Relaxed structures from a DFT study of C at the Σ13 (431)[-111] symmetric tilt grain boundary in bcc Mo

They can include metastable forms and reference structures, such as a clean host or a free molecule. Learned potentials proposed many of the starting structures, and made any amorphous part.

A periodic cell (CMo160), relaxed in r2SCAN with the first 24 atoms held:
161
Lattice="10.9146 0 0 -4.5478 9.2756 0 0 0 25.2111" pbc="T T T"
Mo 1.447 1.663 0.618
Mo 4.175 1.663 0.618
Mo 6.904 1.663 0.618
Mo 9.633 1.663 0.618
Mo -2.049 4.208 0.898
Mo 0.68 4.208 0.898
Mo 3.409 4.208 0.898
Mo 6.138 4.208 0.898
Mo -2.865 6.838 1.715
Mo -0.137 6.838 1.715
Mo 2.592 6.838 1.715
Mo 5.321 6.838 1.715
Mo -0.591 2.2 23.496
Mo 2.138 2.2 23.496
Mo 4.866 2.2 23.496
Mo 7.595 2.2 23.496
Mo -4.323 8.845 24.313
Mo -1.594 8.845 24.313
Mo 1.135 8.845 24.313
Mo 3.864 8.845 24.313
Mo -0.827 6.301 24.593
Mo 1.902 6.301 24.593
Mo 4.63 6.301 24.593
Mo 7.359 6.301 24.593
Mo -3.895 9.24 2.324
Mo -1.169 9.242 2.331
Mo 1.555 9.244 2.333
Mo 4.288 9.241 2.327
Mo -0.266 2.511 2.941
Mo 2.458 2.51 2.942
Mo 5.185 2.51 2.941
Mo 7.917 2.512 2.936
Mo 4.327 4.968 3.448
Mo 7.06 4.966 3.445
Mo -1.121 4.968 3.453
Mo 1.601 4.97 3.451
Mo 6.124 7.47 4.146
Mo -2.057 7.469 4.152
Mo 0.663 7.478 4.161
Mo 3.389 7.475 4.156
Mo 1.574 0.697 4.778
Mo 4.291 0.704 4.791
Mo 7.026 0.703 4.774
Mo 9.758 0.7 4.764
Mo 0.662 3.191 5.383
Mo 3.374 3.201 5.371
Mo 6.112 3.199 5.362
Mo 8.846 3.195 5.37
Mo 5.221 5.686 5.937
Mo -0.222 5.681 5.963
Mo 2.489 5.695 5.959
Mo 7.961 5.672 5.954
Mo -3.917 8.174 6.592
Mo -1.172 8.184 6.631
Mo 1.548 8.208 6.645
Mo 4.277 8.198 6.627
Mo -0.234 1.394 7.227
Mo 5.239 1.43 7.238
Mo 7.964 1.407 7.223
Mo 2.504 1.394 7.292
Mo -1.12 3.89 7.828
Mo 1.589 3.929 7.839
Mo 7.055 3.91 7.818
Mo 4.325 3.959 7.783
Mo -2.04 6.365 8.426
Mo 0.666 6.425 8.447
Mo 3.39 6.435 8.445
Mo 6.088 6.36 8.41
Mo -3.194 8.63 9.084
Mo 2.456 8.935 9.155
Mo 5.139 8.91 9.166
Mo -0.289 8.953 9.173
C 2.501 0.866 9.507
Mo 0.739 2.078 9.676
Mo 6.223 2.126 9.677
Mo 8.904 2.107 9.668
Mo 3.651 2.427 9.727
Mo 8.017 4.64 10.265
Mo -0.196 4.664 10.284
Mo 2.503 4.73 10.3
Mo 5.306 4.721 10.302
Mo -1.258 7.039 10.898
Mo 6.917 7.002 10.945
Mo 1.457 7.107 10.895
Mo 4.196 7.085 10.913
Mo 2.549 0.452 11.645
Mo 7.961 0.441 11.745
Mo 10.656 0.405 11.733
Mo 5.256 0.474 11.753
Mo -0.967 2.962 11.993
Mo 1.762 3.003 12.012
Mo 7.219 3 12.011
Mo 4.52 3.056 12.061
Mo -3.275 7.629 13.235
Mo -0.563 7.643 13.217
Mo 2.168 7.624 13.234
Mo 4.901 7.614 13.248
Mo 0.22 5.082 13.504
Mo 2.937 5.081 13.536
Mo 8.417 5.081 13.509
Mo 5.687 5.085 13.554
Mo 6.514 2.447 14.347
Mo 9.232 2.447 14.33
Mo 1.042 2.456 14.325
Mo 3.775 2.45 14.354
Mo 2.062 0.045 14.941
Mo 4.791 0.042 14.945
Mo 7.518 0.04 14.945
Mo 10.25 0.044 14.943
Mo -1.565 6.768 15.552
Mo 1.155 6.771 15.554
Mo 3.887 6.77 15.564
Mo 6.624 6.767 15.56
Mo -0.706 4.308 16.069
Mo 2.018 4.309 16.073
Mo 4.752 4.307 16.083
Mo 7.485 4.306 16.08
Mo 0.222 1.803 16.774
Mo 2.948 1.801 16.776
Mo 5.681 1.8 16.779
Mo 8.412 1.801 16.776
Mo -3.411 8.573 17.386
Mo -0.684 8.573 17.387
Mo 2.045 8.575 17.39
Mo 4.775 8.573 17.39
Mo -2.488 6.069 17.99
Mo 0.238 6.07 17.989
Mo 2.966 6.071 17.99
Mo 5.697 6.07 17.993
Mo -1.607 3.582 18.583
Mo 1.119 3.581 18.581
Mo 3.848 3.581 18.582
Mo 6.579 3.581 18.583
Mo 2.053 1.068 19.251
Mo 4.782 1.068 19.251
Mo 7.512 1.068 19.251
Mo 10.241 1.067 19.25
Mo -1.614 7.855 19.84
Mo 1.115 7.856 19.84
Mo 3.843 7.856 19.84
Mo 6.572 7.856 19.841
Mo -0.692 5.352 20.442
Mo 2.036 5.352 20.442
Mo 4.765 5.352 20.442
Mo 7.494 5.351 20.443
Mo 0.223 2.847 21.056
Mo 2.952 2.847 21.056
Mo 5.681 2.847 21.057
Mo 8.41 2.847 21.056
Mo 1.154 0.342 21.759
Mo 3.882 0.342 21.759
Mo 6.611 0.341 21.759
Mo 9.339 0.341 21.76
Mo -2.538 7.159 22.271
Mo 0.191 7.159 22.272
Mo 2.919 7.159 22.272
Mo 5.648 7.158 22.271
Mo -1.618 4.607 22.885
Mo 1.111 4.607 22.885
Mo 3.839 4.608 22.886
Mo 6.568 4.607 22.886

A periodic cell (CMo160), relaxed in r2SCAN with the first 24 atoms held:
161
Lattice="10.9146 0 0 -4.5478 9.2756 0 0 0 25.2111" pbc="T T T"
Mo 1.447 1.663 0.618
Mo 4.175 1.663 0.618
Mo 6.904 1.663 0.618
Mo 9.633 1.663 0.618
Mo -2.049 4.208 0.898
Mo 0.68 4.208 0.898
Mo 3.409 4.208 0.898
Mo 6.138 4.208 0.898
Mo -2.865 6.838 1.715
Mo -0.137 6.838 1.715
Mo 2.592 6.838 1.715
Mo 5.321 6.838 1.715
Mo -0.591 2.2 23.496
Mo 2.138 2.2 23.496
Mo 4.866 2.2 23.496
Mo 7.595 2.2 23.496
Mo -4.323 8.845 24.313
Mo -1.594 8.845 24.313
Mo 1.135 8.845 24.313
Mo 3.864 8.845 24.313
Mo -0.827 6.301 24.593
Mo 1.902 6.301 24.593
Mo 4.63 6.301 24.593
Mo 7.359 6.301 24.593
Mo -3.897 9.243 2.323
Mo -1.168 9.242 2.323
Mo 1.56 9.243 2.322
Mo 4.289 9.243 2.322
Mo -0.271 2.518 2.935
Mo 2.457 2.517 2.935
Mo 5.186 2.517 2.935
Mo 7.915 2.517 2.934
Mo -1.129 4.976 3.447
Mo 1.599 4.976 3.448
Mo 4.328 4.975 3.446
Mo 7.057 4.976 3.447
Mo 3.395 7.479 4.15
Mo -2.062 7.479 4.151
Mo 0.666 7.478 4.15
Mo 6.124 7.479 4.15
Mo 1.57 0.707 4.762
Mo 4.299 0.707 4.762
Mo 7.027 0.707 4.762
Mo 9.756 0.709 4.762
Mo 0.646 3.211 5.363
Mo 3.375 3.21 5.363
Mo 6.104 3.21 5.362
Mo 8.832 3.211 5.363
Mo -0.236 5.697 5.955
Mo 2.493 5.697 5.954
Mo 5.222 5.697 5.953
Mo 7.951 5.697 5.954
Mo -3.9 8.21 6.62
Mo -1.171 8.209 6.621
Mo 1.557 8.208 6.621
Mo 4.285 8.21 6.62
Mo -0.234 1.422 7.212
Mo 2.495 1.42 7.213
Mo 5.223 1.42 7.212
Mo 7.95 1.422 7.212
Mo -1.16 3.925 7.814
Mo 1.568 3.922 7.815
Mo 4.299 3.922 7.811
Mo 7.029 3.923 7.811
Mo -2.073 6.426 8.428
Mo 0.657 6.426 8.426
Mo 3.383 6.425 8.421
Mo 6.111 6.427 8.42
Mo -3.004 8.93 9.123
Mo -0.275 8.93 9.127
Mo 2.45 8.932 9.125
Mo 5.177 8.936 9.12
Mo 0.68 2.12 9.641
Mo 3.411 2.113 9.642
Mo 6.139 2.117 9.639
Mo 8.869 2.122 9.64
Mo 5.221 4.653 10.241
Mo -0.237 4.663 10.262
Mo 2.492 4.656 10.255
Mo 7.946 4.665 10.258
Mo 6.914 7.077 10.847
Mo -1.258 7.066 10.866
Mo 1.459 7.064 10.866
Mo 4.18 7.057 10.852
Mo 2.465 0.429 11.664
Mo 5.192 0.421 11.68
Mo 7.909 0.448 11.66
Mo 10.645 0.434 11.656
Mo -1.033 2.975 11.978
Mo 1.694 2.972 11.972
Mo 4.424 2.963 11.967
Mo 7.162 2.962 11.973
Mo -3.256 7.675 13.135
Mo 4.81 7.707 13.132
Mo -0.566 7.627 13.206
Mo 2.112 7.624 13.201
Mo 5.574 5.031 13.405
Mo 0.155 5.067 13.511
Mo 2.887 5.075 13.459
Mo 8.363 5.078 13.466
Mo 3.729 2.432 14.31
Mo 1.007 2.47 14.317
Mo 6.446 2.453 14.31
Mo 9.174 2.489 14.329
Mo 4.752 0.034 14.942
Mo 2.026 0.052 14.906
Mo 7.47 0.06 14.908
Mo 10.19 0.099 14.888
Mo 6.351 6.823 15.189
Mo 1.126 6.762 15.542
Mo 3.782 6.763 15.522
Mo -1.634 6.752 15.556
Mo 4.7 4.307 16.023
Mo -0.723 4.304 16.075
Mo 1.99 4.294 16.056
Mo 7.455 4.351 16.061
C 7.475 6.434 16.718
Mo 0.204 1.793 16.754
Mo 2.927 1.788 16.764
Mo 5.664 1.813 16.761
Mo 8.382 1.805 16.76
Mo -3.43 8.525 17.342
Mo 4.742 8.576 17.341
Mo -0.685 8.57 17.392
Mo 2.027 8.581 17.377
Mo 5.719 6.076 17.949
Mo 0.278 6.063 17.995
Mo 2.965 6.067 17.978
Mo -2.312 5.99 18.249
Mo -1.586 3.523 18.604
Mo 1.126 3.566 18.578
Mo 3.854 3.587 18.562
Mo 6.577 3.573 18.587
Mo 10.245 1.042 19.229
Mo 2.051 1.067 19.236
Mo 4.782 1.075 19.24
Mo 7.509 1.055 19.24
Mo 3.854 7.847 19.82
Mo 6.575 7.849 19.847
Mo 1.126 7.856 19.845
Mo -1.59 7.884 19.883
Mo 2.054 5.346 20.443
Mo 4.765 5.347 20.439
Mo -0.636 5.327 20.508
Mo 7.484 5.33 20.497
Mo 0.235 2.833 21.063
Mo 2.958 2.844 21.054
Mo 5.678 2.841 21.051
Mo 8.419 2.832 21.065
Mo 1.151 0.343 21.759
Mo 3.886 0.349 21.76
Mo 6.617 0.34 21.751
Mo 9.34 0.334 21.751
Mo -2.533 7.16 22.285
Mo 0.204 7.16 22.284
Mo 2.926 7.157 22.271
Mo 5.645 7.16 22.271
Mo -1.608 4.598 22.901
Mo 1.129 4.597 22.904
Mo 3.843 4.606 22.884
Mo 6.567 4.601 22.896

A periodic cell (CMo160), relaxed in r2SCAN with the first 24 atoms held:
161
Lattice="10.9146 0 0 -4.5478 9.2756 0 0 0 25.2111" pbc="T T T"
Mo 1.447 1.663 0.618
Mo 4.175 1.663 0.618
Mo 6.904 1.663 0.618
Mo 9.633 1.663 0.618
Mo -2.049 4.208 0.898
Mo 0.68 4.208 0.898
Mo 3.409 4.208 0.898
Mo 6.138 4.208 0.898
Mo -2.865 6.838 1.715
Mo -0.137 6.838 1.715
Mo 2.592 6.838 1.715
Mo 5.321 6.838 1.715
Mo -0.591 2.2 23.496
Mo 2.138 2.2 23.496
Mo 4.866 2.2 23.496
Mo 7.595 2.2 23.496
Mo -4.323 8.845 24.313
Mo -1.594 8.845 24.313
Mo 1.135 8.845 24.313
Mo 3.864 8.845 24.313
Mo -0.827 6.301 24.593
Mo 1.902 6.301 24.593
Mo 4.63 6.301 24.593
Mo 7.359 6.301 24.593
Mo -3.89 9.24 2.324
Mo -1.161 9.24 2.324
Mo 1.566 9.24 2.324
Mo 4.295 9.24 2.325
Mo -0.264 2.512 2.938
Mo 2.465 2.513 2.938
Mo 5.194 2.512 2.939
Mo 7.922 2.513 2.938
Mo 1.607 4.97 3.45
Mo 7.065 4.971 3.45
Mo -1.121 4.971 3.451
Mo 4.336 4.97 3.45
Mo -2.05 7.471 4.154
Mo 0.679 7.471 4.154
Mo 3.407 7.471 4.153
Mo 6.135 7.47 4.154
Mo 1.584 0.698 4.766
Mo 4.313 0.7 4.766
Mo 7.042 0.699 4.768
Mo 9.771 0.699 4.766
Mo 0.661 3.201 5.368
Mo 3.39 3.2 5.368
Mo 6.118 3.202 5.369
Mo 8.848 3.201 5.368
Mo -0.217 5.685 5.962
Mo 2.51 5.685 5.962
Mo 5.24 5.684 5.961
Mo 7.969 5.686 5.962
Mo -3.877 8.193 6.622
Mo -1.146 8.193 6.624
Mo 1.577 8.197 6.626
Mo 4.304 8.195 6.627
Mo -0.213 1.405 7.218
Mo 2.517 1.405 7.219
Mo 5.245 1.405 7.22
Mo 7.971 1.407 7.218
Mo -1.137 3.907 7.821
Mo 1.595 3.909 7.818
Mo 4.319 3.907 7.823
Mo 7.052 3.904 7.824
Mo -2.045 6.408 8.435
Mo 0.683 6.407 8.441
Mo 3.406 6.407 8.433
Mo 6.143 6.404 8.434
Mo -2.964 8.903 9.115
Mo -0.245 8.911 9.136
Mo 2.477 8.913 9.146
Mo 5.211 8.894 9.106
Mo 0.707 2.104 9.652
Mo 3.441 2.094 9.651
Mo 6.165 2.102 9.654
Mo 8.902 2.089 9.657
Mo 2.522 4.642 10.276
Mo 5.247 4.636 10.266
Mo 7.985 4.635 10.275
Mo -0.205 4.654 10.257
Mo -1.229 7.049 10.889
Mo 1.495 7.048 10.89
Mo 4.228 7.044 10.873
Mo 6.966 7.013 10.874
Mo 10.728 0.31 11.599
Mo 2.52 0.397 11.669
Mo 5.228 0.409 11.689
Mo 7.922 0.37 11.657
Mo 7.177 2.95 11.994
Mo -1.02 2.953 12.001
Mo 1.745 2.959 11.975
Mo 4.447 2.959 11.988
Mo -3.259 7.609 13.219
Mo -0.539 7.62 13.22
Mo 2.187 7.614 13.224
Mo 4.892 7.557 13.216
C -0.632 1.371 13.291
Mo 0.209 5.086 13.483
Mo 2.924 5.058 13.511
Mo 5.667 5.071 13.503
Mo 8.389 5.093 13.5
Mo 1.017 2.449 14.324
Mo 3.761 2.438 14.328
Mo 6.455 2.451 14.343
Mo 9.091 2.597 14.449
Mo 4.791 0.034 14.948
Mo 10.258 0.059 14.878
Mo 2.093 0.019 14.958
Mo 7.508 0.046 14.953
Mo -1.568 6.763 15.555
Mo 1.158 6.767 15.557
Mo 3.894 6.773 15.552
Mo 6.613 6.759 15.555
Mo -0.708 4.327 16.09
Mo 2.013 4.311 16.063
Mo 4.731 4.309 16.076
Mo 7.43 4.341 16.11
Mo 0.202 1.808 16.78
Mo 2.935 1.804 16.772
Mo 5.664 1.804 16.787
Mo 8.384 1.788 16.814
Mo -3.428 8.576 17.378
Mo -0.688 8.575 17.393
Mo 2.037 8.571 17.386
Mo 4.767 8.571 17.397
Mo -2.499 6.076 17.994
Mo 0.232 6.073 17.995
Mo 2.955 6.071 17.991
Mo 5.678 6.081 18.001
Mo -1.621 3.588 18.592
Mo 1.113 3.582 18.585
Mo 3.836 3.583 18.582
Mo 6.562 3.588 18.591
Mo 2.044 1.069 19.247
Mo 4.772 1.069 19.25
Mo 7.5 1.069 19.26
Mo 10.235 1.067 19.256
Mo -1.625 7.86 19.841
Mo 1.107 7.857 19.843
Mo 3.835 7.859 19.842
Mo 6.567 7.857 19.844
Mo -0.698 5.354 20.446
Mo 2.032 5.354 20.444
Mo 4.756 5.356 20.445
Mo 7.485 5.355 20.447
Mo 0.219 2.849 21.058
Mo 2.946 2.848 21.058
Mo 5.674 2.849 21.059
Mo 8.405 2.849 21.06
Mo 1.149 0.343 21.762
Mo 3.876 0.342 21.759
Mo 6.606 0.342 21.76
Mo 9.335 0.342 21.76
Mo -2.542 7.159 22.274
Mo 0.185 7.159 22.272
Mo 2.913 7.158 22.275
Mo 5.643 7.16 22.271
Mo -1.621 4.607 22.886
Mo 1.107 4.607 22.888
Mo 3.836 4.607 22.888
Mo 6.564 4.608 22.887

A slab (CMo160), relaxed in r2SCAN with the first 24 atoms held:
161
Lattice="10.9146 0 0 -4.5478 9.2756 0 0 0 36.94" pbc="T T F"
Mo -0.585 2.224 16.757
Mo 2.144 2.224 16.757
Mo 4.873 2.224 16.757
Mo 7.601 2.224 16.757
Mo -4.319 8.871 17.565
Mo -1.59 8.871 17.565
Mo 1.139 8.871 17.565
Mo 3.868 8.871 17.565
Mo -0.819 6.332 17.856
Mo 1.911 6.332 17.856
Mo 4.639 6.332 17.856
Mo 7.368 6.332 17.856
Mo 1.452 1.682 19.084
Mo 4.18 1.682 19.084
Mo 6.909 1.682 19.084
Mo 9.638 1.682 19.084
Mo -2.052 4.222 19.363
Mo 0.677 4.222 19.363
Mo 3.405 4.222 19.363
Mo 6.134 4.222 19.363
Mo -2.862 6.845 20.187
Mo -0.134 6.845 20.187
Mo 2.595 6.845 20.187
Mo 5.324 6.845 20.187
Mo -3.424 7.445 6.495
Mo -0.695 7.445 6.495
Mo 2.034 7.445 6.495
Mo 4.762 7.445 6.495
Mo 0.178 5.025 7.018
Mo 2.907 5.025 7.018
Mo 5.635 5.025 7.018
Mo 8.364 5.025 7.017
Mo 1.14 2.524 7.618
Mo 3.868 2.524 7.618
Mo 6.597 2.523 7.618
Mo 9.325 2.523 7.618
Mo 2.032 0.049 8.11
Mo 4.76 0.049 8.11
Mo 7.489 0.049 8.11
Mo 10.218 0.049 8.11
Mo -1.569 6.811 8.769
Mo 1.16 6.81 8.769
Mo 3.888 6.81 8.769
Mo 6.617 6.81 8.769
Mo -0.681 4.308 9.372
Mo 2.047 4.308 9.372
Mo 4.776 4.308 9.372
Mo 7.505 4.308 9.372
Mo 0.262 1.809 9.998
Mo 2.991 1.809 9.998
Mo 5.719 1.809 9.998
Mo 8.448 1.809 9.998
Mo -3.396 8.607 10.602
Mo -0.668 8.607 10.602
Mo 2.061 8.607 10.602
Mo 4.79 8.607 10.602
Mo -2.493 6.095 11.256
Mo 0.235 6.095 11.257
Mo 2.964 6.095 11.256
Mo 5.693 6.095 11.256
Mo -1.599 3.585 11.849
Mo 1.13 3.585 11.849
Mo 3.859 3.585 11.849
Mo 6.587 3.585 11.849
Mo 2.062 1.081 12.498
Mo 4.791 1.081 12.498
Mo 7.519 1.081 12.498
Mo 10.248 1.081 12.498
Mo -1.614 7.885 13.09
Mo 1.114 7.885 13.09
Mo 3.843 7.885 13.09
Mo 6.572 7.885 13.09
Mo -0.675 5.378 13.701
Mo 2.053 5.378 13.701
Mo 4.782 5.378 13.701
Mo 7.511 5.378 13.701
Mo 0.236 2.873 14.312
Mo 2.965 2.872 14.312
Mo 5.693 2.873 14.312
Mo 8.422 2.873 14.312
Mo 1.163 0.368 15.008
Mo 3.892 0.368 15.008
Mo 6.62 0.368 15.008
Mo 9.349 0.368 15.008
Mo -2.53 7.181 15.521
Mo 0.199 7.182 15.522
Mo 2.928 7.182 15.521
Mo 5.657 7.182 15.522
Mo -1.61 4.631 16.149
Mo 1.12 4.631 16.148
Mo 3.848 4.631 16.148
Mo 6.577 4.631 16.149
Mo -3.89 9.256 20.797
Mo -1.161 9.253 20.791
Mo 1.563 9.255 20.797
Mo 4.295 9.255 20.794
Mo -0.264 2.531 21.415
Mo 2.465 2.53 21.418
Mo 5.19 2.529 21.417
Mo 7.921 2.527 21.416
Mo -1.116 4.987 21.929
Mo 1.61 4.989 21.933
Mo 4.339 4.988 21.931
Mo 7.069 4.987 21.93
Mo -2.044 7.494 22.629
Mo 0.682 7.493 22.631
Mo 3.406 7.495 22.631
Mo 6.138 7.49 22.63
Mo 1.587 0.721 23.235
Mo 4.314 0.725 23.248
Mo 7.038 0.725 23.242
Mo 9.771 0.724 23.241
Mo 6.107 3.225 23.847
Mo 8.838 3.226 23.845
Mo 0.654 3.224 23.852
Mo 3.377 3.226 23.857
Mo -0.22 5.699 24.445
Mo 2.503 5.7 24.441
Mo 5.231 5.701 24.435
Mo 7.969 5.696 24.432
Mo -3.885 8.202 25.078
Mo -1.149 8.207 25.095
Mo 1.567 8.21 25.101
Mo 4.293 8.208 25.084
Mo -0.23 1.437 25.685
Mo 2.502 1.44 25.706
Mo 5.22 1.441 25.708
Mo 7.946 1.439 25.693
Mo -1.126 3.942 26.332
Mo 4.315 3.942 26.32
Mo 7.059 3.947 26.315
Mo 1.6 3.941 26.352
Mo -2.016 6.427 26.936
Mo 0.709 6.425 26.948
Mo 3.422 6.433 26.943
Mo 6.164 6.441 26.904
Mo -2.981 8.915 27.539
Mo -0.245 8.932 27.597
Mo 2.474 8.928 27.582
Mo 5.203 8.928 27.558
Mo 0.69 2.133 28.181
Mo 3.421 2.176 28.229
Mo 6.14 2.168 28.198
Mo 8.879 2.15 28.168
Mo 5.234 4.696 28.743
Mo -0.239 4.635 28.84
Mo 2.469 4.665 28.849
Mo 7.959 4.655 28.815
Mo -1.135 7.096 29.311
Mo 4.287 7.138 29.337
Mo 6.992 7.098 29.306
Mo 1.576 7.141 29.35
Mo 2.301 0.146 29.918
Mo 7.908 0.344 29.931
Mo 5.15 0.449 29.931
Mo 10.553 0.356 29.932
Mo 1.611 2.756 30.437
Mo -1.13 2.798 30.469
Mo 7.057 2.817 30.453
C 3.488 1.663 30.55
Mo 4.512 3.333 30.655

A slab (CMo160), relaxed in r2SCAN with the first 24 atoms held:
161
Lattice="10.9146 0 0 -4.5478 9.2756 0 0 0 36.94" pbc="T T F"
Mo -0.585 2.224 16.757
Mo 2.144 2.224 16.757
Mo 4.873 2.224 16.757
Mo 7.601 2.224 16.757
Mo -4.319 8.871 17.565
Mo -1.59 8.871 17.565
Mo 1.139 8.871 17.565
Mo 3.868 8.871 17.565
Mo -0.819 6.332 17.856
Mo 1.911 6.332 17.856
Mo 4.639 6.332 17.856
Mo 7.368 6.332 17.856
Mo 1.452 1.682 19.084
Mo 4.18 1.682 19.084
Mo 6.909 1.682 19.084
Mo 9.638 1.682 19.084
Mo -2.052 4.222 19.363
Mo 0.677 4.222 19.363
Mo 3.405 4.222 19.363
Mo 6.134 4.222 19.363
Mo -2.862 6.845 20.187
Mo -0.134 6.845 20.187
Mo 2.595 6.845 20.187
Mo 5.324 6.845 20.187
Mo -3.423 7.447 6.495
Mo -0.694 7.447 6.495
Mo 2.035 7.447 6.495
Mo 4.763 7.447 6.495
Mo 0.179 5.027 7.017
Mo 2.908 5.027 7.017
Mo 5.636 5.027 7.017
Mo 8.365 5.027 7.017
Mo 1.141 2.526 7.618
Mo 3.869 2.525 7.618
Mo 6.598 2.526 7.618
Mo 9.327 2.526 7.618
Mo 2.033 0.051 8.11
Mo 4.761 0.051 8.11
Mo 7.49 0.051 8.11
Mo 10.219 0.051 8.11
Mo -1.568 6.812 8.769
Mo 1.161 6.812 8.769
Mo 3.889 6.812 8.769
Mo 6.618 6.812 8.769
Mo -0.681 4.31 9.372
Mo 2.048 4.31 9.372
Mo 4.777 4.31 9.372
Mo 7.505 4.31 9.372
Mo 0.263 1.811 9.998
Mo 2.991 1.811 9.998
Mo 5.72 1.811 9.998
Mo 8.449 1.811 9.998
Mo -3.396 8.608 10.602
Mo -0.667 8.608 10.602
Mo 2.062 8.608 10.602
Mo 4.791 8.608 10.602
Mo -2.493 6.096 11.256
Mo 0.236 6.096 11.256
Mo 2.965 6.096 11.256
Mo 5.693 6.096 11.256
Mo -1.598 3.586 11.849
Mo 1.131 3.586 11.849
Mo 3.859 3.586 11.849
Mo 6.588 3.586 11.849
Mo 2.063 1.082 12.498
Mo 4.791 1.082 12.498
Mo 7.52 1.082 12.498
Mo 10.249 1.082 12.498
Mo -1.614 7.885 13.09
Mo 1.115 7.885 13.09
Mo 3.843 7.885 13.09
Mo 6.572 7.885 13.09
Mo -0.675 5.379 13.701
Mo 2.054 5.379 13.701
Mo 4.783 5.379 13.701
Mo 7.511 5.379 13.7
Mo 0.236 2.873 14.312
Mo 2.965 2.873 14.312
Mo 5.694 2.873 14.312
Mo 8.422 2.873 14.311
Mo 1.163 0.368 15.008
Mo 3.892 0.368 15.008
Mo 6.621 0.368 15.008
Mo 9.349 0.368 15.008
Mo -2.53 7.182 15.521
Mo 0.199 7.182 15.521
Mo 2.928 7.182 15.521
Mo 5.657 7.182 15.522
Mo -1.609 4.632 16.149
Mo 1.12 4.631 16.148
Mo 3.848 4.632 16.149
Mo 6.577 4.631 16.148
Mo -3.892 9.256 20.795
Mo -1.161 9.256 20.792
Mo 1.567 9.256 20.794
Mo 4.295 9.254 20.794
Mo -0.264 2.529 21.414
Mo 2.467 2.53 21.414
Mo 5.195 2.53 21.416
Mo 7.922 2.53 21.416
Mo -1.119 4.989 21.93
Mo 1.615 4.991 21.928
Mo 4.342 4.989 21.93
Mo 7.066 4.992 21.931
Mo -2.048 7.5 22.626
Mo 0.685 7.496 22.625
Mo 3.412 7.498 22.633
Mo 6.137 7.497 22.632
Mo 1.591 0.726 23.236
Mo 4.323 0.725 23.242
Mo 7.048 0.724 23.246
Mo 9.772 0.727 23.244
Mo 0.657 3.228 23.839
Mo 3.389 3.229 23.847
Mo 8.835 3.233 23.841
Mo 6.112 3.229 23.85
Mo -0.224 5.703 24.424
Mo 2.515 5.704 24.438
Mo 5.232 5.711 24.445
Mo 7.959 5.707 24.434
Mo -3.885 8.215 25.095
Mo -1.149 8.214 25.087
Mo 1.583 8.215 25.102
Mo 4.3 8.213 25.113
Mo -0.227 1.441 25.679
Mo 2.516 1.437 25.684
Mo 5.242 1.434 25.702
Mo 7.956 1.439 25.702
Mo 1.605 3.943 26.311
Mo -1.136 3.955 26.308
Mo 4.341 3.95 26.33
Mo 7.047 3.962 26.328
Mo -2.037 6.447 26.932
Mo 0.688 6.418 26.893
Mo 6.146 6.449 26.945
Mo 3.422 6.438 26.958
Mo -2.955 8.938 27.553
Mo -0.218 8.917 27.589
Mo 2.507 8.939 27.619
Mo 5.224 8.951 27.598
Mo 0.721 2.147 28.165
Mo 3.466 2.144 28.175
Mo 6.179 2.175 28.197
Mo 8.914 2.22 28.153
Mo -0.277 4.636 28.789
Mo 2.515 4.604 28.779
Mo 5.2 4.691 28.828
Mo 7.91 4.704 28.81
Mo 1.385 6.89 29.309
Mo -1.23 7.153 29.32
Mo 4.265 7.205 29.336
Mo 7.016 7.158 29.346
Mo -0.139 0.389 29.931
Mo 2.499 0.39 29.947
Mo 5.261 0.362 29.93
Mo 8.148 0.694 30.041
C 2.502 8.336 30.062
Mo 1.612 2.815 30.444
Mo 4.325 2.823 30.467
Mo -1.078 2.941 30.466
Mo 7.004 2.956 30.475
